Relaxed structures: Fm-3m SrS(100) on F-43m InAs(100)

2 cells of SrS(100) on 2 of InAs(100), with [010] along [001]; the film is strained by +1.0% and +1.0% in the plane and −0.1% along its normal. The learned potential PET-MAD placed the film on the substrate, for up to three pairs of terminations. DFT then relaxed up to 6 Å on each side of the interface, with the rest of the substrate held and the rest of the film rigid, and the same atoms of each slab alone.

The interface (16 As, 16 In, 12 S and 12 Sr atoms), relaxed in r2SCAN+rVV10:
56
Lattice="4.3047 4.3047 0 -4.3047 4.3047 0 0 0 53.76" pbc="T T F"
In -4.298 4.301 7.051
As -1.806 4.308 7.176
As 1.816 4.307 7.176
In -2.152 2.154 8.775
In 2.153 2.156 8.777
As 0 2.145 10.311
As 0 6.464 10.313
In 0 0 11.821
In 0 4.305 11.821
As -2.152 4.305 13.343
As 2.152 4.305 13.343
In -2.152 2.152 14.865
In 2.152 2.152 14.865
As 0 2.152 16.387
As 0 6.457 16.387
In 0 0 17.909
In 0 4.305 17.909
As -2.152 4.305 19.431
As 2.152 4.305 19.431
In -2.152 2.152 20.953
In 2.152 2.152 20.953
As 0 2.152 22.475
As 0 6.457 22.475
In 0 0 23.997
In 0 4.305 23.997
As -2.146 4.301 25.526
As 2.146 4.301 25.491
In 2.089 2.181 27.034
In 2.089 6.42 27.034
As -0.034 1.835 28.602
As -0.034 6.762 28.603
In -0.327 4.298 29.176
S -1.472 4.295 31.627
Sr 0.597 2.043 31.745
Sr 0.597 6.545 31.747
S 2.629 4.294 31.81
S 0.591 2.109 34.728
Sr -1.529 4.292 34.739
Sr 2.717 4.292 34.727
S 0.591 6.476 34.729
Sr 0.591 2.139 37.728
S -1.561 4.292 37.728
S 2.744 4.292 37.728
Sr 0.591 6.444 37.728
S 0.591 2.139 40.737
Sr -1.561 4.292 40.737
Sr 2.744 4.292 40.737
S 0.591 6.444 40.737
Sr 0.596 2.143 43.748
S -1.559 4.296 43.734
S 2.746 4.296 43.734
Sr 0.596 6.448 43.748
S 0.594 2.142 46.723
Sr -1.558 4.294 46.677
Sr 2.747 4.294 46.677
S 0.594 6.447 46.723

The strained slab of Fm-3m SrS(100) alone (12 S and 12 Sr atoms), relaxed in r2SCAN+rVV10:
24
Lattice="4.3047 4.3047 0 -4.3047 4.3047 0 0 0 28" pbc="T T F"
S -1.559 4.291 6.506
S 2.745 4.29 6.505
Sr 0.593 2.136 6.553
Sr 0.594 6.442 6.553
S 0.59 2.138 9.501
Sr -1.562 4.29 9.485
Sr 2.744 4.292 9.483
S 0.59 6.443 9.5
Sr 0.59 2.135 12.499
S -1.563 4.288 12.499
S 2.742 4.288 12.499
Sr 0.59 6.44 12.499
S 0.59 2.135 15.508
Sr -1.563 4.288 15.508
Sr 2.742 4.288 15.508
S 0.59 6.44 15.508
Sr 0.595 2.139 18.52
S -1.56 4.292 18.505
S 2.745 4.292 18.505
Sr 0.595 6.444 18.52
Sr -1.559 4.29 21.449
Sr 2.745 4.29 21.449
S 0.593 2.138 21.495
S 0.593 6.443 21.495

The interface (16 As, 16 In, 12 S and 12 Sr atoms), relaxed in r2SCAN+rVV10:
56
Lattice="4.3047 4.3047 0 -4.3047 4.3047 0 0 0 56" pbc="T T F"
As 2.148 4.309 6.706
In 2.151 2.656 8.622
In 2.152 5.948 8.636
As 0.004 2.158 10.076
As -0.005 6.462 10.075
In -4.281 4.311 11.623
In -0.024 4.31 11.623
As -2.152 4.305 13.135
As 2.152 4.305 13.135
In -2.152 2.152 14.657
In 2.152 2.152 14.657
As 0 2.152 16.179
As 0 6.457 16.179
In 0 0 17.701
In 0 4.305 17.701
As -2.152 4.305 19.223
As 2.152 4.305 19.223
In -2.152 2.152 20.745
In 2.152 2.152 20.745
As 0 2.152 22.267
As 0 6.457 22.267
In 0 0 23.789
In 0 4.305 23.789
As -2.152 4.305 25.311
As 2.152 4.305 25.311
In 2.151 2.164 26.834
In 2.151 6.445 26.835
As -0.001 2.151 28.379
As -0.003 6.454 28.378
In -3.829 4.303 29.858
In -0.483 4.303 29.859
As -2.157 4.288 31.794
S 0.034 4.281 34.257
S 4.265 4.281 34.257
Sr -2.155 6.439 34.268
Sr 2.149 6.429 34.267
Sr 0 4.281 37.239
S -2.155 6.426 37.242
S 2.149 6.44 37.241
Sr -0.006 8.585 37.239
S -0.003 4.28 40.241
Sr -2.155 6.433 40.241
Sr 2.149 6.433 40.241
S -0.003 8.585 40.241
Sr -0.003 4.28 43.25
S -2.155 6.433 43.25
S 2.149 6.433 43.25
Sr -0.003 8.585 43.25
S 0 4.284 46.247
S -0.001 8.589 46.247
Sr -2.15 6.437 46.261
Sr 2.155 6.437 46.261
Sr 0 4.283 49.19
S -2.152 6.436 49.236
S 2.152 6.436 49.236
Sr 0 8.587 49.19
